Relaxed structures from a DFT study of an extra N atom in amorphous TaN

They can include metastable forms, forms that only their symmetry keeps from distorting, and reference structures, such as a clean host or a free molecule. Many lattices were held, and may come from another functional. Learned potentials proposed many of the starting structures, and made any amorphous part.

A cell of the glass with one added N atom (57 N and 56 Ta atoms), relaxed in r2SCAN:
113
Lattice="10.8388 -0.2124 0.128 -0.2173 11.0257 0.0145 0.1401 0.0187 11.3057" pbc="T T T"
N 4.313 10.683 0.238
Ta 9.421 3.453 0.358
N 6.907 7.533 0.424
N 1.569 9.273 0.622
N 7.972 1.904 0.661
Ta 5.8 9.305 0.832
Ta 0.124 10.975 0.801
Ta 0.365 5.722 1.028
N 9.949 7.287 1.06
N 5.455 2.131 1.295
N 5.119 4.996 1.275
Ta 1.211 2.788 1.422
Ta 6.859 3.74 1.45
N 2.192 0.79 1.502
Ta 3.953 3.46 1.663
Ta 3.44 6.473 1.724
Ta 8.218 0.154 1.856
N 2.218 4.808 1.86
Ta 3.154 9.961 1.963
N 10.429 3.715 2.183
Ta 6.273 6.469 2.252
Ta 8.469 8.214 2.284
Ta 0.611 8.32 2.338
N 10.191 0.771 2.408
N 2.66 8.055 2.716
N 0.164 6.335 3.048
Ta 5.741 1.228 3.227
Ta 9.098 5.013 3.155
N 7.066 4.749 3.316
N 4.006 2.507 3.447
N 7.804 1.622 3.497
N 1.207 2.621 3.515
N 4.548 6.249 3.491
Ta 5.9 9.438 3.469
Ta 2.545 1.071 3.625
Ta 9.861 2.356 3.727
Ta 1.214 4.738 3.837
N 6.944 7.602 3.83
N 7.937 10.014 3.758
N 4.056 10.424 3.821
Ta 10.09 10.352 3.841
N 9.915 8.335 3.929
N 1.318 10.262 3.929
Ta 2.535 8.678 4.691
Ta 7.158 3.143 4.774
N 8.943 6.175 5.005
N 2.048 6.532 5.044
Ta 0.054 7.054 5.04
Ta 8.213 8.397 5.188
N 10.271 0.846 5.317
Ta 3.943 5.834 5.255
Ta 6.992 5.827 5.261
Ta 7.803 0.418 5.392
N 2.662 4.105 5.412
N 5.509 4.339 5.445
Ta 4.261 2.732 5.451
N 5.95 1.415 5.556
Ta 1.053 2.613 5.637
N 2.96 1.098 5.761
Ta 4.529 10.648 5.874
N 4.06 8.51 5.97
Ta 1.062 10.831 6.065
Ta 9.516 4.337 6.172
N 1.159 8.673 6.195
N 6.646 9.737 6.306
N 8.175 2.386 6.394
N 5.427 6.483 6.479
Ta 1.525 5.22 6.826
N 8.944 8.213 7.059
N 10.562 6.041 7.175
N 7.724 5.048 7.292
Ta 5.64 8.267 7.338
Ta 9.77 1.407 7.393
N 1.204 1.675 7.59
N 4.34 3.026 7.551
Ta 5.655 4.721 7.636
N 10.283 10.325 7.584
Ta 6.172 1.85 7.745
Ta 2.78 9.065 7.701
Ta 8.213 9.934 7.816
Ta 3.346 1.063 7.908
Ta 10.768 8.126 7.919
N 10.002 3.457 8.129
Ta 8.092 6.777 8.271
N 1.86 4.49 8.781
N 4.211 8.031 8.839
Ta 8.142 3.749 9.025
N 6.985 8.564 9.011
Ta 0.771 10.937 9.008
N 7.55 1.721 9.257
N 4.668 5.298 9.345
Ta 10.725 5.289 9.286
Ta 2.819 6.39 9.302
N 2.838 10.496 9.285
Ta 0.631 2.731 9.352
Ta 3.599 3.543 9.434
N 4.801 1.629 9.563
N 9.622 7.318 9.647
Ta 5.641 7.074 10.017
Ta 9.165 0.793 10.402
Ta 8.389 8.953 10.497
N 10.245 10.021 10.532
N 1.245 6.295 10.574
Ta 0.494 8.222 10.624
Ta 3.492 8.998 10.629
Ta 3.2 0.918 10.876
N 7.676 4.28 10.931
Ta 6.318 1.174 10.96
N 3.732 6.972 11.117
Ta 8.584 6.107 11.193
N 7.31 10.597 11.19
N 10.891 1.785 11.349
N 3.041 2.95 11.299

A cell of the glass after its guest was taken out (56 N and 56 Ta atoms), relaxed in r2SCAN:
112
Lattice="10.8388 -0.2124 0.128 -0.2173 11.0257 0.0145 0.1401 0.0187 11.3057" pbc="T T T"
N 4.327 10.663 0.23
Ta 9.432 3.454 0.377
N 6.935 7.529 0.424
N 1.581 9.267 0.627
N 8 1.909 0.656
Ta 0.126 10.959 0.814
Ta 5.819 9.305 0.852
Ta 0.387 5.727 1.038
N 10 7.288 1.031
N 5.468 2.111 1.291
N 5.11 4.979 1.319
Ta 1.201 2.762 1.436
N 2.221 0.781 1.512
Ta 6.868 3.722 1.454
Ta 3.959 3.435 1.672
Ta 3.448 6.465 1.743
Ta 8.219 0.129 1.882
N 2.229 4.798 1.879
Ta 3.169 9.936 1.95
N 10.453 3.726 2.211
Ta 6.292 6.465 2.244
Ta 8.476 8.213 2.2
Ta 0.587 8.323 2.344
N 10.214 0.775 2.411
N 2.639 8.057 2.724
N 0.126 6.343 3.056
Ta 5.772 1.125 3.21
Ta 9.091 4.997 3.156
N 7.058 4.741 3.323
N 4.032 2.459 3.445
N 7.81 1.571 3.492
N 1.219 2.613 3.535
N 4.574 6.336 3.514
Ta 5.798 9.357 3.485
Ta 2.541 1.04 3.648
Ta 9.858 2.326 3.731
Ta 1.188 4.741 3.842
N 7 7.633 3.787
N 3.987 10.418 3.829
N 9.825 8.363 3.9
Ta 10.048 10.365 3.875
N 1.244 10.272 3.955
Ta 2.491 8.697 4.693
Ta 7.151 3.123 4.763
N 8.939 6.133 5.004
N 2.006 6.531 5.034
Ta 0.008 7.077 5.052
Ta 6.986 5.838 5.241
Ta 8.166 8.493 5.195
Ta 3.924 5.867 5.258
Ta 7.882 0.408 5.409
N 10.247 0.866 5.35
Ta 4.225 2.744 5.449
N 2.663 4.12 5.424
N 5.503 4.342 5.425
N 5.932 1.406 5.483
Ta 1.063 2.624 5.654
N 2.942 1.112 5.776
Ta 4.527 10.637 5.875
N 3.999 8.473 5.983
N 6.603 9.701 6.112
Ta 1.049 10.851 6.096
Ta 9.51 4.332 6.184
N 1.121 8.683 6.213
N 8.155 2.403 6.405
N 5.416 6.472 6.492
Ta 1.494 5.245 6.816
N 8.918 8.24 7.013
N 10.522 6.073 7.199
N 7.722 5.05 7.3
Ta 5.629 8.279 7.302
Ta 9.75 1.416 7.436
N 4.379 3 7.548
N 1.196 1.697 7.61
Ta 5.67 4.692 7.615
N 10.263 10.357 7.626
Ta 6.245 1.822 7.686
Ta 2.749 9.039 7.713
Ta 8.164 9.96 7.812
Ta 3.387 1.041 7.904
Ta 10.696 8.218 7.932
N 10.011 3.481 8.153
Ta 8.108 6.786 8.246
N 1.891 4.491 8.778
N 4.215 8.003 8.819
Ta 8.144 3.759 9.038
N 6.967 8.574 8.986
Ta 0.801 10.958 9.016
N 7.596 1.723 9.232
N 4.696 5.288 9.336
Ta 10.737 5.31 9.277
Ta 2.853 6.365 9.325
N 2.869 10.494 9.284
Ta 0.653 2.758 9.367
Ta 3.643 3.515 9.436
N 4.816 1.645 9.592
N 9.64 7.328 9.636
Ta 5.666 7.092 10.005
Ta 9.191 0.798 10.413
Ta 8.398 8.963 10.473
N 10.251 10.031 10.529
N 1.25 6.312 10.574
Ta 0.521 8.243 10.603
Ta 3.503 8.99 10.617
Ta 3.222 0.913 10.888
N 7.682 4.291 10.941
Ta 6.342 1.17 10.957
N 3.756 6.963 11.13
Ta 8.611 6.113 11.184
N 7.337 10.598 11.188
N 3.033 2.953 11.301
N 10.92 1.781 11.351

A cell of the glass with one added N atom (57 N and 56 Ta atoms), relaxed in r2SCAN:
113
Lattice="11.1741 0.145 -0.0161 0.1468 11.2452 0.08 -0.0188 0.0754 10.7747" pbc="T T T"
N 2.316 1.981 0.14
N 9.996 3.933 0.127
N 7.524 1.479 0.169
Ta 3.82 3.586 0.323
Ta 10.35 6.128 0.345
Ta 10.35 9.173 0.267
Ta 1.812 7.984 0.427
Ta 7.642 7.967 0.467
Ta 6.859 4.903 0.591
N 2.992 9.942 0.637
Ta 3.637 0.561 0.911
Ta 5.218 9.508 0.936
Ta 8.029 10.8 1.115
N 9.568 7.664 1.431
N 10.625 1.776 1.618
Ta 6.313 2.147 1.616
N 3.824 5.319 1.588
Ta 1.667 5.106 1.687
N 3.83 8.006 1.684
N 7.852 3.68 1.884
N 5.365 0.134 1.967
N 6.735 6.383 2.034
N 0.598 9.024 2.007
N 7.34 9.193 2.212
Ta 1.641 2.148 2.266
Ta 9.952 3.736 2.271
N 10.817 5.56 2.454
N 2.312 0.304 2.592
N 7.933 0.896 2.712
Ta 2.545 9.474 2.69
Ta 4.14 3.737 2.956
Ta 9.617 9.14 2.99
Ta 0.483 7.199 3.102
Ta 9.829 0.724 3.183
Ta 3.802 6.616 3.246
Ta 7 4.753 3.49
Ta 6.945 7.702 3.539
Ta 4.211 0.638 3.727
N 5.827 2.611 3.699
N 0.486 2.918 3.668
N 2.479 4.972 3.752
N 2.223 7.773 4.059
N 5.083 5.138 4.176
N 8.793 4.098 4.33
N 5.085 7.888 4.373
N 10.715 10.22 4.444
Ta 9.371 6.145 4.469
Ta 7.23 1.324 4.554
N 8.613 8.398 4.643
N 3.425 10.269 4.692
Ta 2.341 3.089 5.034
N 6.103 11.184 5.017
N 9.305 1.404 5.124
Ta 10.414 3.257 5.189
N 7.285 6.306 5.171
N 11.226 6.806 5.175
N 3.997 1.739 5.515
Ta 2.107 6.097 5.544
Ta 5.203 3.503 5.639
N 1.217 1.405 5.75
Ta 1.975 9.07 5.738
Ta 10.89 0.206 5.923
Ta 4.867 6.373 5.877
Ta 10.294 8.544 5.91
Ta 5.113 9.503 5.896
N 7.083 2.613 6.196
N 0.849 4.009 6.207
N 3.467 4.543 6.208
Ta 7.8 4.714 6.389
Ta 2.91 0.252 6.538
Ta 7.536 8.103 6.482
Ta 10.802 5.636 6.93
Ta 5.755 0.857 7.019
N 5.859 4.991 7.066
N 0.46 9.545 7.098
N 9.584 3.858 7.239
N 3.317 9.512 7.214
N 6.795 10.001 7.196
Ta 8.679 1.918 7.298
N 5.48 7.785 7.335
N 9.579 11.22 7.484
Ta 0.931 2.347 7.598
N 1.522 6.413 7.579
N 4.975 2.65 7.925
Ta 3.286 7.528 7.886
Ta 4.058 4.483 8.281
N 1.795 0.492 8.4
N 7.232 1.034 8.449
N 4.566 11.258 8.425
Ta 0.363 7.983 8.539
Ta 8.95 7.418 8.624
Ta 6.346 6.276 8.654
Ta 8.263 10.232 8.729
N 2.068 3.654 8.759
Ta 11.158 11.198 8.834
Ta 5.621 9.264 8.88
Ta 3.412 1.705 9.05
N 10.653 6.051 9.024
Ta 8.94 4.423 9.139
N 10.807 1.996 9.174
Ta 3.012 10.14 9.415
Ta 6.572 2.698 9.516
Ta 1.642 5.639 9.549
N 0.928 9.522 9.896
N 5.356 4.784 9.968
N 8.086 6.14 10.171
N 5.743 7.698 10.274
N 9.566 11.052 10.314
Ta 0.791 3.251 10.406
N 6.858 10.006 10.39
N 4.901 1.968 10.634
Ta 9.458 1.884 10.687
Ta 4.135 6.607 10.759

A cell of the glass with one added N atom (57 N and 56 Ta atoms), relaxed in r2SCAN:
113
Lattice="10.9836 0.1176 -0.1858 0.1194 11.182 0.0872 -0.1883 0.0863 11.0105" pbc="T T T"
Ta 9.276 3.419 0.013
Ta 7.039 5.621 0.235
N 1.48 9.742 0.194
Ta 4.51 11.011 0.226
N 8.421 10.073 0.356
N 10.131 1.504 0.643
N 2.206 5.83 0.568
Ta 1.183 0.581 0.671
Ta 4.227 5.075 0.795
N 9.559 6.28 0.799
N 5.638 1.319 0.927
Ta 1.244 4.027 1.197
Ta 5.292 7.836 1.292
Ta 8.586 8.092 1.302
Ta 3.496 2.074 1.356
N 8.078 4.139 1.434
N 10.566 8.806 1.494
Ta 6.311 3.115 1.605
Ta 0.55 6.857 1.557
N 5.714 9.785 1.554
Ta 9.886 10.724 1.718
N 3.041 11.15 1.892
Ta 7.184 11.116 2.014
N 7.011 6.91 2.054
N 1.475 2.202 2.167
Ta 1.584 9.348 2.256
N 4.429 3.745 2.4
N 4.263 6.518 2.389
Ta 9.4 5.223 2.611
Ta 10.455 2.151 2.699
N 0.551 5.1 2.768
N 8.838 0.837 2.945
N 8.287 9.457 3.054
Ta 5.9 5.469 3.224
Ta 4.573 10.407 3.202
N 1.39 7.679 3.456
N 5.966 0.63 3.582
Ta 2.082 0.837 3.715
N 6.586 3.577 3.692
N 9.307 3.427 3.89
Ta 3.562 7.674 3.948
Ta 4.725 2.443 3.999
N 2.632 9.752 4.056
Ta 7.638 1.899 4.199
Ta 8.327 7.734 4.272
N 2.666 2.522 4.61
Ta 0.962 5.994 4.557
N 9.553 6.078 4.599
Ta 9.657 10.758 4.644
N 0.16 1.176 4.654
N 5.194 9.034 4.652
N 2.981 5.786 4.962
N 6.711 6.447 4.957
Ta 7.977 4.66 5.056
N 9.762 8.744 5.247
Ta 0.943 8.869 5.317
Ta 6.494 10.665 5.448
N 0.45 4.317 5.577
Ta 10.219 2.778 5.755
N 4.592 3.24 5.885
Ta 4.868 5.386 5.895
Ta 3.552 9.96 5.89
Ta 2.361 3.944 6.016
N 7.924 2.748 6.109
Ta 5.982 7.981 6.303
Ta 0.789 0.175 6.421
Ta 3.289 1.522 6.401
N 0.842 7.034 6.379
N 4.991 0.217 6.611
Ta 10.19 5.597 6.667
Ta 2.958 7.097 6.829
Ta 8.486 0.637 6.894
Ta 6.015 2.097 6.868
N 1.35 2.326 7.059
N 8.194 5.29 7.053
Ta 8.828 8.992 7.093
N 4.272 8.643 7.398
N 3.343 4.976 7.479
N 0.54 9.572 7.517
N 2.716 11.091 7.632
N 9.749 1.976 7.746
N 5.691 6.295 7.731
N 9.622 7.235 8.037
Ta 8.232 3.503 8.11
N 4.486 2.374 8.405
Ta 0.649 7.754 8.393
N 0.539 5.312 8.493
Ta 7.575 6.696 8.491
Ta 4.614 10.465 8.539
Ta 0.206 3.212 8.652
N 8.915 10.465 8.666
Ta 5.062 4.574 8.802
N 2.661 7.118 8.905
Ta 1.63 10.36 9.236
Ta 4.752 7.602 9.288
Ta 2.776 2.025 9.519
Ta 2.448 5.019 9.459
Ta 7.268 9.509 9.631
Ta 9.77 0.979 9.66
N 0.799 1.251 9.655
N 8.192 5.001 9.719
Ta 6.034 1.97 9.83
Ta 10.062 5.98 9.796
N 6.037 11.077 9.813
N 7.99 2.201 9.914
N 3.57 9.435 9.942
Ta 10.247 9.446 10.33
N 0.263 7.479 10.473
N 6.645 7.738 10.509
N -0.065 4.031 10.606
N 5.667 3.974 10.689
Ta 2.316 8.04 10.779
N 2.814 3.572 10.939
